Relaxed point defects in MgZn2Te3 (Cc)

Each is one defect in a periodic cell, named by the atoms that it adds and removes. Nearby atoms may have rearranged, and its site needn't be the most stable one. Unless it was free, the lattice is the bulk crystal's, which may come from another functional.

Ti in place of one Zn atom (Mg8Te24TiZn15, atomic moments summing to 1.6 μB), relaxed in r2SCAN+rVV10:
48
Lattice="-6.297 6.5934 7.1425 -6.297 -6.5934 7.1425 8.8901 6.5934 7.1543" pbc="T T T"
Mg -1.249 -1.141 3.576
Te -2.609 1.112 4.418
Te 1.355 3.189 4.556
Mg -2.505 1.121 7.173
Zn 1.328 3.256 7.201
Zn -2.514 5.528 7.187
Zn 5.102 5.507 7.152
Te -3.79 -1.192 7.973
Te 0.004 5.408 7.964
Te 7.605 5.406 7.973
Te 0.117 1.081 8.075
Te -3.814 3.397 8.061
Te 3.812 3.396 8.086
Ti -7.527 -3.245 10.694
Mg -3.731 -1.114 10.727
Zn -7.549 1.136 10.719
Zn 0.049 1.093 10.719
Zn -3.773 3.338 10.71
Zn 3.845 3.339 10.731
Mg 0.043 5.452 10.713
Zn -3.692 7.67 10.748
Zn 3.795 7.676 10.704
Te -5.047 1.188 11.536
Te 2.55 1.191 11.528
Te -1.199 7.769 11.548
Te -1.125 -1.08 11.65
Te -8.864 3.214 11.649
Te -1.284 3.194 11.601
Te -4.934 5.512 11.645
Te 2.647 5.502 11.634
Te 2.53 9.798 11.641
Te -8.789 -0.989 11.686
Zn -1.237 3.259 14.239
Mg -5.006 1.126 14.292
Mg 2.604 1.111 14.276
Zn -8.792 3.255 14.296
Zn -4.997 5.501 14.29
Zn 2.613 5.523 14.27
Mg -1.197 7.72 14.301
Zn 2.593 9.845 14.294
Te 1.27 3.399 15.077
Te -2.495 5.41 15.099
Te -9.987 1.103 15.244
Te -2.389 1.09 15.203
Te -6.306 3.394 15.212
Te 1.415 7.679 15.226
Zn -6.25 3.342 17.865
Mg -2.48 5.473 17.854

Ti in place of one Zn atom (Mg8Te24TiZn15, charge -2, atomic moments summing to 2.3 μB), relaxed in r2SCAN+rVV10:
48
Lattice="-6.297 6.5934 7.1425 -6.297 -6.5934 7.1425 8.8901 6.5934 7.1543" pbc="T T T"
Mg -1.262 -1.119 3.583
Zn -1.28 3.299 3.613
Te -2.557 1.167 4.458
Te 1.224 3.219 4.497
Zn -2.473 5.494 7.146
Zn 5.056 5.472 7.138
Zn -2.501 -3.27 7.231
Mg -2.543 1.046 7.214
Zn 1.304 3.255 7.151
Zn -6.266 3.381 7.202
Te 3.822 3.279 7.942
Te -3.915 -1.2 7.971
Te 0.003 5.389 8.025
Te 7.556 5.492 7.978
Te 0.112 1.07 8.052
Te -3.766 3.387 8.069
Zn 3.893 3.359 10.596
Mg -3.717 -1.134 10.687
Zn 0.073 1.102 10.7
Zn -3.736 3.327 10.716
Zn 3.852 7.638 10.68
Zn -3.771 7.715 10.694
Zn -7.53 1.163 10.803
Mg 0.097 5.482 10.84
Te 2.586 1.203 11.502
Te 2.715 5.471 11.547
Te -1.257 7.806 11.47
Te -8.731 -1.069 11.645
Te -1.106 -1.081 11.628
Te -5.003 1.171 11.567
Te -1.257 3.195 11.629
Te -4.926 5.512 11.641
Te -8.865 3.233 11.705
Te 2.582 9.774 11.678
Mg -1.044 7.587 14.204
Mg -5.042 1.103 14.315
Mg 2.609 1.152 14.267
Zn -1.202 3.2 14.29
Zn -4.946 5.496 14.306
Ti 2.302 5.546 14.272
Te -2.459 5.387 15.099
Te -2.441 1.048 15.178
Te -9.981 1.081 15.193
Te -6.268 3.402 15.222
Te 1.208 3.241 15.287
Te 1.394 7.912 15.346
Zn -6.18 3.344 17.873
Mg -2.458 5.454 17.859

Ti in place of one Zn atom (Mg8Te24TiZn15, charge -4, atomic moments summing to 2.2 μB), loosely relaxed in r2SCAN+rVV10:
48
Lattice="-6.297 6.5934 7.1425 -6.297 -6.5934 7.1425 8.8901 6.5934 7.1543" pbc="T T T"
Mg -1.199 -1.299 3.472
Ti -1.623 3.281 3.991
Te -2.707 0.776 4.247
Te 1.103 3.234 4.537
Mg -2.354 1.4 6.856
Zn 1.372 3.266 7.129
Zn 5.089 5.53 7.146
Zn -2.552 -3.206 7.207
Zn -6.263 -1.164 7.23
Zn -2.493 5.672 7.174
Te -3.83 3.489 7.915
Te 7.629 5.429 7.868
Te -3.706 -0.955 7.965
Te 0.028 5.429 7.983
Te 0.13 1.105 8.086
Te 3.844 3.386 8.111
Zn -3.674 3.38 10.559
Zn 3.706 7.465 10.638
Mg -3.832 -1.162 10.715
Zn 0.039 1.066 10.732
Zn -7.471 1.257 10.719
Mg -0.058 5.43 10.725
Zn 3.777 3.248 10.752
Zn -3.832 7.766 10.835
Te 2.565 1.014 11.514
Te -4.964 1.243 11.525
Te 2.538 9.696 11.523
Te -1.186 -1.132 11.623
Te -1.293 3.153 11.63
Te -4.945 5.482 11.647
Te -1.271 7.766 11.57
Te -8.701 -0.781 11.732
Te -8.943 3.231 11.696
Te 2.501 5.364 11.7
Zn 2.607 9.866 14.147
Mg -4.984 1.141 14.28
Mg 2.558 1.248 14.291
Zn -0.852 3.248 14.276
Zn -4.968 5.522 14.313
Mg -1.174 7.691 14.336
Te -2.439 5.346 15.068
Te -2.369 1.135 15.152
Te -6.33 3.402 15.191
Te 1.454 7.716 15.202
Te -10.039 1.208 15.313
Te 1.44 3.411 15.572
Zn -6.237 3.295 17.849
Mg -2.24 5.258 17.827

Ti in place of one Zn atom (Mg8Te24TiZn15, charge -1, atomic moments summing to 2 μB), relaxed in r2SCAN+rVV10:
48
Lattice="-6.297 6.5934 7.1425 -6.297 -6.5934 7.1425 8.8901 6.5934 7.1543" pbc="T T T"
Mg -1.212 -1.147 3.551
Ti -1.339 3.271 3.642
Te -2.636 0.991 4.453
Te 1.295 3.188 4.526
Zn 1.347 3.241 7.135
Zn 5.102 5.508 7.149
Mg -6.298 -5.432 7.151
Zn -2.524 -3.314 7.176
Mg -2.513 1.096 7.186
Zn -2.514 5.555 7.156
Te 0.01 5.396 7.943
Te 7.615 5.413 7.947
Te -3.835 -1.185 8.002
Te -3.802 3.404 8.047
Te 0.117 1.083 8.073
Te 3.819 3.39 8.083
Zn 0.059 1.083 10.715
Zn -7.554 1.159 10.729
Zn -3.766 3.335 10.698
Zn 3.858 3.349 10.731
Mg 0.036 5.444 10.685
Zn 3.805 7.664 10.684
Mg -3.776 -1.145 10.754
Zn -3.692 7.715 10.785
Te -5.042 1.194 11.537
Te 2.556 1.2 11.537
Te -1.174 7.767 11.547
Te -1.133 -1.084 11.642
Te -1.277 3.189 11.595
Te -4.914 5.512 11.641
Te 2.626 5.504 11.601
Te 2.552 9.808 11.625
Te -8.768 -0.958 11.671
Te -8.858 3.248 11.665
Zn -1.162 3.273 14.24
Zn 2.565 5.49 14.244
Mg -5.006 1.124 14.291
Zn -4.996 5.502 14.289
Mg -1.18 7.716 14.302
Zn 2.598 9.839 14.285
Te -2.489 5.408 15.095
Te -2.382 1.105 15.18
Te -6.312 3.396 15.207
Te 1.286 3.414 15.16
Te 1.427 7.678 15.231
Te -9.991 1.111 15.267
Zn -6.229 3.349 17.861
Mg -2.447 5.498 17.856

Ti in place of one Zn atom (Mg8Te24TiZn15, charge +1, atomic moments summing to 0.9 μB), relaxed in r2SCAN+rVV10:
48
Lattice="-6.297 6.5934 7.1425 -6.297 -6.5934 7.1425 8.8901 6.5934 7.1543" pbc="T T T"
Mg -1.23 -1.136 3.569
Zn -1.236 3.341 3.658
Te -2.526 1.176 4.378
Te 1.256 3.195 4.497
Mg -2.468 1.17 7.133
Zn -6.276 3.308 7.123
Zn 5.097 5.498 7.144
Mg -6.306 -5.46 7.157
Zn 1.299 3.252 7.151
Zn -2.499 5.492 7.176
Te -3.716 -1.213 7.933
Te 0.01 5.399 7.971
Te 7.591 5.415 7.973
Te 0.123 1.084 8.079
Te -3.815 3.386 8.074
Te 3.787 3.396 8.064
Mg -3.758 -1.126 10.74
Zn 0.044 1.084 10.722
Zn -3.751 3.344 10.726
Zn 3.873 3.269 10.697
Mg 0.026 5.465 10.72
Zn -3.74 7.675 10.726
Zn 3.88 7.768 10.688
Zn -7.534 1.072 10.798
Te -5.028 1.187 11.538
Te -1.237 7.778 11.538
Te -1.146 -1.087 11.64
Te 2.54 1.189 11.562
Te -8.844 3.197 11.625
Te -1.26 3.197 11.631
Te -4.928 5.508 11.648
Te 2.715 5.52 11.569
Te 2.522 9.802 11.643
Te -8.737 -1.091 11.671
Mg -5.008 1.117 14.295
Zn -8.741 3.164 14.266
Zn -1.285 3.255 14.268
Zn -5.003 5.505 14.287
Ti 2.607 5.512 14.269
Mg -1.255 7.708 14.284
Te -2.513 5.404 15.135
Te -9.993 1.072 15.223
Te -2.39 1.074 15.206
Te -6.293 3.388 15.212
Te 1.216 3.413 15.264
Te 1.368 7.708 15.27
Zn -6.264 3.339 17.865
Mg -2.458 5.475 17.89

Ti in place of one Zn atom (Mg16Te48TiZn31, charge +2), relaxed in r2SCAN+rVV10:
96
Lattice="5.0005 0 -14.2909 -15.1871 0 -0.0118 -7.5936 13.1869 -0.0059" pbc="T T T"
Zn -2.612 5.517 -14.291
Te -7.664 5.401 -13.492
Te -0.093 5.425 -13.475
Te -11.485 11.996 -13.488
Te -3.905 12.002 -13.477
Te -7.568 1.088 -13.39
Te 0.006 1.069 -13.385
Te -11.518 3.434 -13.377
Te -3.905 3.405 -13.371
Te -11.39 7.693 -13.401
Te -3.782 7.689 -13.359
Te -15.307 10.001 -13.381
Te -7.715 9.985 -13.376
Zn -7.582 0.986 -10.778
Zn -0.195 1.109 -10.778
Mg -7.629 5.517 -10.754
Zn -11.367 7.791 -10.787
Ti -11.431 3.343 -10.743
Zn -3.87 3.351 -10.731
Mg -0.101 5.466 -10.736
Zn -3.842 7.688 -10.721
Zn -15.234 9.92 -10.745
Zn -7.622 9.944 -10.739
Mg -3.815 12.001 -10.742
Mg -11.444 12.054 -10.739
Te -5.136 1.194 -9.894
Te 2.427 1.223 -9.937
Te -8.92 7.796 -9.893
Te -1.335 7.782 -9.892
Te -8.975 3.169 -9.8
Te -1.379 3.214 -9.785
Te -12.582 5.512 -9.792
Te -5.044 5.512 -9.785
Te -12.753 9.781 -9.802
Te -5.152 9.793 -9.786
Te -16.418 12.092 -9.791
Te -8.824 12.1 -9.796
Mg -12.68 1.138 -7.09
Mg -5.105 1.118 -7.132
Zn -1.328 3.255 -7.128
Zn -5.095 5.526 -7.138
Mg -16.497 7.724 -7.145
Mg -8.884 7.755 -7.129
Zn -12.664 9.849 -7.144
Zn -5.091 9.85 -7.131
Zn -16.464 12.066 -7.139
Zn -8.889 12.112 -7.142
Zn -8.882 3.26 -7.022
Zn -12.68 5.484 -7.027
Te -10.167 5.424 -6.327
Te -2.594 5.41 -6.328
Te -13.97 11.985 -6.337
Te -6.381 12.014 -6.344
Te -10.061 1.067 -6.225
Te -2.49 1.085 -6.207
Te -14.022 3.388 -6.229
Te -6.387 3.407 -6.226
Te -13.869 7.679 -6.231
Te -6.279 7.689 -6.207
Te -17.799 9.99 -6.228
Te -10.193 10.01 -6.222
Zn -10.137 1.082 -3.561
Zn -2.553 1.078 -3.561
Zn -13.924 3.333 -3.562
Zn -6.362 3.345 -3.559
Mg -2.565 5.483 -3.572
Zn -13.925 7.702 -3.57
Zn -6.347 7.699 -3.561
Zn -17.735 9.933 -3.576
Zn -10.129 9.935 -3.57
Mg -13.942 12.063 -3.579
Mg -6.352 12.07 -3.575
Mg -10.141 5.474 -3.547
Te -7.636 1.189 -2.766
Te -11.429 7.787 -2.765
Te -3.843 7.789 -2.761
Te -0.053 1.203 -2.742
Te -11.443 3.197 -2.669
Te -3.857 3.199 -2.664
Te -15.125 5.505 -2.671
Te -15.25 9.794 -2.676
Te -7.652 9.807 -2.652
Te -18.925 12.101 -2.665
Te -11.329 12.096 -2.653
Te -7.524 5.519 -2.64
Zn -15.116 5.608 -0.055
Mg -15.172 1.08 -0.015
Mg -7.636 1.131 -0.016
Zn -11.37 3.252 -0.03
Zn -3.929 3.257 -0.048
Mg -19.016 7.745 -0.033
Mg -11.386 7.741 -0.014
Zn -7.595 9.849 -0.008
Zn -15.18 9.868 -0.042
Zn -18.98 12.074 -0.029
Zn -11.402 12.068 -0.025

Ti in place of one Zn atom (Mg8Te24TiZn15, charge +2), loosely relaxed in HSE06:
48
Lattice="-6.297 6.5934 7.1425 -6.297 -6.5934 7.1425 8.8901 6.5934 7.1543" pbc="T T T"
Mg -1.23 -1.169 3.574
Te -2.543 1.276 4.362
Te 1.223 3.175 4.473
Zn -6.229 -0.985 7.123
Zn 5.087 5.481 7.142
Mg -6.289 -5.526 7.151
Mg -2.468 1.15 7.208
Zn -6.31 3.275 7.163
Zn 1.281 3.261 7.262
Zn -2.487 5.466 7.26
Te -3.752 -1.181 7.931
Te 0.023 5.436 7.973
Te 7.577 5.413 7.998
Te 0.124 1.065 8.077
Te -3.82 3.372 8.071
Te 3.78 3.384 8.063
Ti -7.503 -3.248 10.672
Mg -3.734 -1.077 10.675
Zn 0.047 1.076 10.734
Zn -7.494 1.172 10.679
Zn -3.741 3.329 10.73
Zn 3.834 3.321 10.716
Mg 0.043 5.492 10.732
Zn -3.702 7.577 10.663
Zn 3.716 7.723 10.683
Te -5.029 1.176 11.546
Te -1.25 7.793 11.541
Te -8.687 -1.14 11.639
Te -1.161 -1.089 11.648
Te 2.557 1.179 11.568
Te -8.87 3.196 11.635
Te -1.239 3.211 11.622
Te 2.669 5.507 11.647
Te -4.945 5.495 11.652
Te 2.513 9.821 11.668
Zn -1.322 3.252 14.248
Mg -4.994 1.146 14.291
Zn -8.752 3.249 14.279
Zn -4.981 5.485 14.3
Mg -1.222 7.724 14.283
Te -2.479 5.424 15.123
Te -9.979 1.088 15.175
Te -2.387 1.069 15.214
Te -6.289 3.389 15.212
Te 1.279 3.424 15.217
Te 1.383 7.692 15.212
Zn -6.269 3.351 17.855
Mg -2.499 5.458 17.857

Ti in place of one Zn atom (Mg8Te24TiZn15, charge +1, atomic moments summing to 0.9 μB), loosely relaxed in HSE06:
48
Lattice="-6.297 6.5934 7.1425 -6.297 -6.5934 7.1425 8.8901 6.5934 7.1543" pbc="T T T"
Mg -1.244 -1.14 3.577
Te -2.562 1.196 4.4
Te 1.29 3.184 4.51
Mg -6.29 -5.5 7.137
Zn -6.257 -1.025 7.12
Mg -2.488 1.137 7.186
Zn 1.305 3.252 7.224
Zn -2.496 5.489 7.209
Zn 5.092 5.496 7.151
Te -3.772 -1.184 7.958
Te 0.016 5.418 7.966
Te 7.591 5.418 7.989
Te 0.111 1.076 8.083
Te -3.813 3.382 8.062
Te 3.799 3.383 8.074
Ti -7.508 -3.249 10.686
Mg -3.737 -1.1 10.704
Zn -7.527 1.14 10.701
Zn 0.041 1.084 10.734
Zn -3.758 3.327 10.718
Zn 3.845 3.328 10.727
Mg 0.052 5.469 10.721
Zn -3.707 7.62 10.7
Zn 3.776 7.714 10.698
Te -5.04 1.171 11.545
Te -1.227 7.768 11.545
Te -1.149 -1.089 11.649
Te 2.551 1.182 11.552
Te -8.856 3.211 11.638
Te -1.264 3.211 11.617
Te -4.943 5.496 11.645
Te 2.666 5.513 11.637
Te 2.524 9.819 11.647
Te -8.744 -1.071 11.65
Mg -5.001 1.133 14.292
Zn -8.773 3.254 14.287
Zn -1.275 3.262 14.253
Zn -4.998 5.495 14.295
Mg -1.208 7.718 14.288
Zn 2.587 9.867 14.301
Te 1.281 3.411 15.15
Te -2.494 5.422 15.115
Te -9.987 1.091 15.205
Te -2.393 1.084 15.211
Te -6.295 3.386 15.211
Te 1.396 7.696 15.217
Zn -6.261 3.34 17.861
Mg -2.488 5.47 17.858

Ti in place of one Zn atom (Mg8Te24TiZn15, atomic moments summing to 1.6 μB), relaxed in HSE06:
48
Lattice="-6.297 6.5934 7.1425 -6.297 -6.5934 7.1425 8.8901 6.5934 7.1543" pbc="T T T"
Mg -1.249 -1.128 3.576
Te -2.593 1.112 4.426
Te 1.354 3.206 4.55
Mg -2.508 1.115 7.165
Zn 1.324 3.259 7.194
Zn -2.516 5.523 7.18
Zn 5.101 5.506 7.156
Te -3.796 -1.186 7.985
Te 0.006 5.412 7.966
Te 7.609 5.416 7.98
Te 0.103 1.086 8.071
Te -3.81 3.387 8.052
Te 3.814 3.388 8.087
Ti -7.523 -3.252 10.7
Mg -3.73 -1.111 10.732
Zn -7.556 1.128 10.724
Zn 0.045 1.098 10.719
Zn -3.779 3.333 10.704
Zn 3.855 3.337 10.735
Mg 0.043 5.451 10.712
Zn -3.703 7.675 10.749
Zn 3.811 7.682 10.708
Te -5.049 1.176 11.541
Te 2.552 1.182 11.528
Te -1.128 -1.08 11.649
Te -8.847 3.23 11.649
Te -1.29 3.205 11.6
Te -4.941 5.51 11.641
Te 2.644 5.506 11.625
Te -1.202 7.759 11.554
Te 2.54 9.807 11.633
Te -8.794 -1.004 11.679
Zn -1.23 3.259 14.243
Mg -5.006 1.122 14.288
Mg 2.605 1.11 14.273
Zn -8.793 3.259 14.3
Zn -4.999 5.501 14.291
Zn 2.606 5.519 14.268
Mg -1.194 7.718 14.301
Zn 2.589 9.851 14.291
Te 1.278 3.387 15.088
Te -2.489 5.413 15.102
Te -9.997 1.102 15.245
Te -2.401 1.091 15.202
Te -6.299 3.385 15.208
Te 1.408 7.68 15.228
Zn -6.247 3.338 17.864
Mg -2.473 5.475 17.852

Ti in place of one Zn atom (Mg8Te24TiZn15, charge -1, atomic moments summing to 2 μB), relaxed in HSE06:
48
Lattice="-6.297 6.5934 7.1425 -6.297 -6.5934 7.1425 8.8901 6.5934 7.1543" pbc="T T T"
Mg -1.213 -1.124 3.551
Ti -1.332 3.256 3.638
Te -2.63 1.003 4.455
Te 1.289 3.197 4.532
Zn 1.347 3.249 7.138
Zn 5.105 5.51 7.147
Zn -2.519 5.557 7.143
Mg -6.299 -5.431 7.154
Zn -2.523 -3.314 7.169
Mg -2.515 1.092 7.175
Te 0.007 5.403 7.944
Te -3.828 -1.183 8.012
Te -3.795 3.397 8.037
Te 7.62 5.422 7.956
Te 0.106 1.088 8.068
Te 3.829 3.387 8.084
Zn -7.563 1.14 10.734
Zn 0.06 1.09 10.716
Zn -3.772 3.331 10.694
Zn 3.863 3.347 10.737
Mg 0.036 5.443 10.683
Zn 3.812 7.665 10.693
Mg -3.783 -1.147 10.758
Zn -3.702 7.723 10.787
Te -5.047 1.185 11.544
Te 2.559 1.19 11.544
Te -1.139 -1.082 11.633
Te -1.283 3.201 11.589
Te -4.919 5.515 11.638
Te 2.619 5.504 11.607
Te -1.176 7.754 11.553
Te 2.566 9.819 11.616
Te -8.766 -0.987 11.662
Te -8.844 3.258 11.652
Zn -1.16 3.272 14.239
Mg -5.005 1.12 14.29
Zn -4.999 5.499 14.288
Zn 2.566 5.488 14.258
Mg -1.177 7.715 14.301
Zn 2.597 9.847 14.279
Te -2.485 5.41 15.098
Te -2.39 1.107 15.185
Te -6.308 3.385 15.209
Te 1.285 3.404 15.162
Te 1.418 7.684 15.231
Te -10.001 1.112 15.268
Zn -6.226 3.343 17.867
Mg -2.436 5.503 17.857

Ti in place of one Zn atom (Mg8Te24TiZn15, charge -2, atomic moments summing to 1.6 μB), relaxed in HSE06:
48
Lattice="-6.297 6.5934 7.1425 -6.297 -6.5934 7.1425 8.8901 6.5934 7.1543" pbc="T T T"
Mg -1.197 -1.162 3.551
Ti -1.422 3.227 3.673
Te 1.238 3.198 4.45
Te -2.659 0.926 4.483
Zn -6.263 3.253 7.122
Zn 1.358 3.258 7.057
Zn 5.09 5.508 7.145
Zn -2.51 5.563 7.145
Mg -6.296 -5.443 7.165
Mg -2.508 1.1 7.202
Te 0.018 5.405 7.94
Te -3.812 -1.175 8.013
Te 7.612 5.413 7.953
Te 0.119 1.106 8.064
Te -3.783 3.404 8.054
Te 3.809 3.383 8.06
Zn 0.036 1.085 10.71
Zn -7.555 1.158 10.728
Zn -3.731 3.326 10.702
Zn 3.858 3.343 10.705
Mg 0.003 5.459 10.679
Zn 3.789 7.644 10.695
Mg -3.78 -1.142 10.758
Zn -3.712 7.723 10.764
Te -1.146 -1.096 11.633
Te -5.035 1.19 11.553
Te 2.532 1.201 11.556
Te -1.263 3.203 11.623
Te -8.867 3.251 11.645
Te -4.906 5.505 11.64
Te 2.588 5.487 11.599
Te -1.197 7.773 11.563
Te 2.58 9.813 11.632
Te -8.785 -0.956 11.664
Mg -5 1.129 14.301
Zn -8.789 3.292 14.289
Zn -1.106 3.287 14.268
Zn -5.002 5.505 14.293
Zn 2.584 5.495 14.25
Mg -1.178 7.711 14.316
Te -2.487 5.413 15.116
Te -9.989 1.124 15.246
Te -2.383 1.114 15.191
Te -6.306 3.39 15.209
Te 1.339 3.404 15.204
Te 1.427 7.688 15.223
Zn -6.193 3.343 17.857
Mg -2.459 5.519 17.872

Ti in place of one Zn atom (Mg8Te24TiZn15, charge -4, atomic moments summing to 2.2 μB), loosely relaxed in HSE06:
48
Lattice="-6.297 6.5934 7.1425 -6.297 -6.5934 7.1425 8.8901 6.5934 7.1543" pbc="T T T"
Mg -1.196 -1.296 3.476
Ti -1.621 3.276 3.993
Te -2.693 0.779 4.265
Te 1.103 3.239 4.519
Mg -2.35 1.398 6.873
Zn 1.362 3.274 7.119
Zn 5.085 5.537 7.142
Zn -2.553 -3.202 7.199
Zn -6.256 -1.163 7.234
Zn -2.487 5.655 7.171
Te -3.83 3.479 7.923
Te 7.625 5.434 7.876
Te -3.7 -0.947 7.969
Te 0.035 5.44 7.992
Te 0.13 1.104 8.078
Te 3.846 3.384 8.099
Zn -3.672 3.368 10.57
Zn 3.725 7.479 10.642
Mg -3.837 -1.158 10.714
Zn 0.031 1.058 10.724
Zn -7.48 1.247 10.709
Zn 3.782 3.243 10.749
Mg -0.055 5.439 10.729
Zn 0.049 9.879 10.709
Zn -3.841 7.764 10.824
Te 2.559 1.013 11.525
Te -4.972 1.235 11.532
Te 2.546 9.709 11.517
Te -1.201 -1.136 11.618
Te -1.275 3.162 11.638
Te -4.94 5.478 11.642
Te -1.288 7.757 11.583
Te -8.707 -0.787 11.728
Te -8.935 3.232 11.686
Te 2.511 5.372 11.7
Zn 2.604 9.869 14.147
Mg -4.987 1.139 14.281
Mg 2.565 1.24 14.297
Zn -0.858 3.26 14.296
Zn -4.969 5.518 14.309
Mg -1.179 7.687 14.338
Te -2.441 5.358 15.076
Te -2.377 1.14 15.152
Te -6.33 3.394 15.185
Te 1.443 7.714 15.19
Te -10.032 1.201 15.301
Te 1.454 3.405 15.563
Mg -2.245 5.271 17.825
